Relaxed structures: amorphous Co84P16

A learned potential made each cell by melting and quenching, and DFT then relaxed it at 0 K.

A cell of the glass, with its volume free (Co84P16), relaxed in r2SCAN:
100
Lattice="10.3041 0 0 0 10.3041 0 0 0 10.3041" pbc="T T T"
Co 3.155 2.939 0.002
P 6.828 1.266 0.141
Co 0.211 9.234 0.175
Co 8.817 7.59 0.486
Co 3.134 6.653 0.7
Co 8.293 10.001 0.812
Co 2.133 0.569 0.85
Co 4.765 1.005 0.935
Co 6.055 3.228 0.925
Co 6.88 5.776 0.906
Co 10.094 1.294 0.971
Co 0.7 6.361 0.993
P 6.796 8.155 1.195
Co 0.104 3.885 1.33
P 8.165 4.024 1.434
Co 2.509 4.633 1.572
Co 2.04 8.439 1.624
P 1.739 2.485 1.739
Co 7.889 1.94 2.061
Co 4.739 5.567 2.149
Co 4.629 8.123 2.081
P 3.539 10.007 2.244
Co 8.898 6.003 2.316
Co 6.444 10.015 2.54
Co 3.935 2.945 2.601
Co 0.382 9.833 2.583
P 0.215 7.625 2.702
P 5.843 1.846 2.787
Co 8.457 8.387 2.818
Co 6.63 4.402 3.067
Co 2.487 6.473 3.077
P 8.692 0.289 3.194
Co 10.275 1.941 3.209
Co 6.552 6.888 3.196
Co 2.16 1.075 3.508
Co 9.221 3.98 3.492
Co 1.598 3.733 3.655
Co 0.447 5.845 4.029
Co 2.467 8.976 3.982
Co 4.475 0.512 4.161
Co 3.925 4.633 4.244
Co 4.375 6.952 4.24
P 5.723 8.854 4.199
Co 5.866 2.714 4.73
Co 8.33 6.283 4.688
Co 10.018 8.206 4.805
Co 0.241 0.165 4.949
Co 8.576 1.932 4.941
Co 7.767 9.514 4.868
Co 3.268 2.444 5.134
P 7.736 4.036 5.082
Co 5.938 5.216 5.351
Co 1.978 7.294 5.49
Co 0.975 2.312 5.619
Co 9.88 4.164 5.731
Co 2.051 4.841 5.685
Co 4.255 8.768 5.83
Co 6.349 7.404 5.92
Co 2.563 0.14 5.984
P 6.938 1.061 6.007
Co 10.15 6.387 6.315
Co 3.919 6.301 6.438
P 4.622 3.724 6.461
Co 4.919 1.453 6.602
Co 8.464 7.955 6.69
Co 8.87 0.051 6.79
Co 6.863 3.244 6.977
Co 7.916 5.547 7.016
Co 0.505 8.707 7.102
Co 6.499 9.504 7.121
P 0.66 0.747 7.165
Co 9.205 2.413 7.451
P 1.29 3.747 7.492
Co 2.801 8.285 7.578
Co 2.636 1.994 7.688
Co 1.617 6.148 7.689
Co 5.632 5.423 7.857
Co 4.292 10.072 7.932
Co 5.163 7.858 8.013
Co 3.368 4.338 8.111
Co 9.711 4.533 8.184
Co 7.222 1.205 8.315
Co 9.818 7.066 8.671
P 3.572 6.416 8.834
Co 8.326 9.04 8.831
Co 1.761 10.113 8.779
Co 5.167 2.66 8.85
Co 7.35 6.86 8.898
Co 9.661 0.618 9.057
Co 7.16 4.299 9.161
P 3.495 0.991 9.466
Co 0.838 2.544 9.502
Co 1.63 7.71 9.504
Co 1.513 4.872 9.723
Co 6.089 9.539 9.655
Co 8.661 2.688 9.934
Co 3.653 9.027 10.101
Co 4.681 4.781 10.175
Co 9.129 5.339 10.18
Co 5.293 7.162 10.206
